Relaxed structures from a DFT study of a vacancy of O next to interstitial H in HfSiO4 (I41/amd)

They can include metastable forms, forms that only their symmetry keeps from distorting, and reference structures, such as a clean host or a free molecule. Many lattices were held, and may come from another functional. Learned potentials proposed many of the starting structures, and made any amorphous part.

A supercell with the defect (1 H, 30 Hf, 119 O and 30 Si atoms, net moment 1 μB), relaxed in HSE06:
180
Lattice="9.8718 3.2906 8.9562 3.2906 -9.8718 -8.9562 -3.2906 9.8718 -8.9562" pbc="T T T"
O 0.017 0.423 -16.715
Si 0.006 1.647 -15.648
O 1.213 -1.655 -15.259
O 1.219 1.648 -14.569
Hf 3.295 1.648 -14.166
O 3.296 -0.431 -13.765
O 0.001 3.727 -13.099
Si 3.296 -1.647 -12.689
Hf 0.001 1.646 -12.685
O 2.074 -4.938 -12.275
O 2.082 1.644 -12.268
O 4.508 1.648 -12.273
O 2.082 -1.648 -11.61
O 4.508 -1.648 -11.606
Si 3.29 -4.948 -11.196
Si 3.296 1.644 -11.188
Hf 0.003 4.942 -11.203
O 0.004 0.428 -10.792
O 6.576 0.434 -10.779
O 0.003 2.862 -10.793
O 6.583 2.86 -10.784
O 3.318 -6.158 -10.11
O 3.296 -3.728 -10.119
O 3.297 0.429 -10.11
O 3.295 2.859 -10.109
Hf 3.296 -1.649 -9.705
Si 0.003 1.645 -9.719
Si 6.578 1.648 -9.698
Hf 3.294 4.935 -9.705
Hf 3.294 -8.225 -9.626
O 1.222 -1.664 -9.305
O 5.368 -1.645 -9.289
O 5.36 4.934 -9.292
O -1.215 4.95 -9.305
O 1.214 4.953 -9.306
O 5.367 -4.926 -8.609
O 1.214 1.644 -8.636
O 5.365 1.649 -8.611
O 7.793 1.653 -8.62
O -1.211 8.221 -8.611
Hf 3.294 -4.933 -8.207
Si 6.581 -1.642 -8.208
Hf 3.285 1.645 -8.198
Si 0 4.949 -8.227
Si 6.571 4.933 -8.211
O 3.308 -7.001 -7.759
O 3.293 -2.858 -7.798
O 3.287 -0.431 -7.798
O 3.283 3.72 -7.798
O 3.291 6.147 -7.797
O 0.001 3.728 -7.166
O 6.579 -2.853 -7.124
O 6.577 -0.427 -7.128
O 6.576 3.722 -7.126
O 6.58 6.145 -7.128
O 0 6.153 -7.134
Hf -0.027 1.644 -6.769
Hf 6.577 -4.929 -6.707
Si 3.289 -1.643 -6.716
Hf 6.568 1.647 -6.71
Si 3.286 4.932 -6.716
Hf 0 8.227 -6.712
O 2.075 -4.931 -6.304
O 4.504 -4.922 -6.298
O 2.047 1.645 -6.295
O 4.478 1.646 -6.28
O 8.652 1.64 -6.304
O 2.079 8.227 -6.305
O 4.505 8.223 -6.306
O 2.072 -1.643 -5.64
O 4.499 -1.637 -5.631
O 8.654 -1.65 -5.638
O 2.07 4.931 -5.639
O 4.498 4.927 -5.632
O 8.657 4.937 -5.623
Si 3.288 -4.93 -5.223
Hf 6.578 -1.644 -5.222
Si 3.252 1.647 -5.198
Si 9.869 1.643 -5.227
Hf -0.011 4.938 -5.246
Hf 6.577 4.935 -5.222
Si 3.292 8.224 -5.224
O -0.136 0.412 -4.906
O -0.134 2.875 -4.905
O 6.585 -6.147 -4.806
O 6.584 -3.718 -4.808
O 6.582 0.432 -4.812
O 6.581 2.859 -4.813
O 0.003 7.013 -4.815
O 6.578 7.01 -4.813
O 3.285 -3.716 -4.141
O 9.904 -3.728 -4.147
O 3.253 0.435 -4.112
O 9.87 0.431 -4.143
O 3.252 2.858 -4.111
O 9.875 2.858 -4.147
O 3.288 7.009 -4.144
O 3.291 9.437 -4.14
Si -0.044 1.643 -3.855
Si 6.595 -4.932 -3.727
Hf 3.285 -1.634 -3.728
Hf 9.875 -1.647 -3.737
Si 6.594 1.646 -3.733
Hf 3.283 4.929 -3.729
Si 6.579 8.226 -3.734
O 1.205 -1.612 -3.332
O 5.365 -1.639 -3.317
O 7.795 -1.648 -3.321
O 1.205 4.905 -3.332
O 5.362 4.93 -3.319
O 7.792 4.935 -3.318
H 1.259 1.641 -3.176
O 7.816 -4.934 -2.653
O 7.808 1.647 -2.655
O 5.366 8.227 -2.651
O 7.794 8.227 -2.655
O 5.379 -4.933 -2.65
O 5.39 1.645 -2.642
Hf 9.902 -4.938 -2.24
Si 6.582 -1.645 -2.239
Hf 3.352 1.648 -2.15
Hf 9.882 1.638 -2.248
Si 6.577 4.935 -2.239
Hf 3.291 8.228 -2.238
O 3.283 -2.853 -1.831
O 9.878 -2.866 -1.833
O 3.289 -0.429 -1.807
O 9.873 -0.44 -1.832
O 3.288 3.726 -1.806
O 3.281 6.152 -1.827
O 6.583 -2.858 -1.158
O 6.586 -0.432 -1.157
O 6.578 3.721 -1.157
O 6.573 6.151 -1.161
O 6.584 10.311 -1.164
Si 9.875 -1.653 -0.75
Hf 6.58 8.232 -0.753
Si 3.289 -1.651 -0.738
Hf 6.605 1.643 -0.744
Si 3.285 4.947 -0.737
O 11.063 -4.938 -0.348
O 2.102 1.648 -0.334
O 4.525 1.648 -0.307
O 8.668 1.63 -0.348
O 4.502 8.229 -0.335
O 8.662 -1.653 0.332
O 11.09 -1.656 0.33
O 4.507 -1.65 0.338
O 4.5 4.946 0.342
O 8.654 4.935 0.31
Hf 6.583 -1.649 0.746
Si 9.882 1.629 0.731
Hf 6.571 4.938 0.741
Hf 6.581 11.517 0.748
Si 3.3 1.649 0.768
O 6.577 7.018 1.15
O 6.571 9.443 1.15
O 6.585 0.428 1.156
O 6.588 2.855 1.155
O 3.296 0.432 1.841
O 9.876 0.421 1.819
O 9.878 2.849 1.792
O 3.293 2.864 1.841
Hf 9.872 -1.652 2.238
Si 6.58 1.641 2.237
Si 6.574 8.231 2.232
O 7.765 4.937 2.603
O 5.355 4.935 2.661
O 7.792 1.623 3.316
O 5.37 1.651 3.322
O 7.787 8.246 3.311
Hf 9.864 1.639 3.712
Si 6.584 4.934 3.722
O 9.867 -0.435 4.141
O 6.615 3.725 4.811
Hf 6.587 1.642 5.224
O 8.655 1.647 5.64
O 8.769 4.934 6.327
Si 9.872 1.659 6.717
O 9.9 2.868 7.804
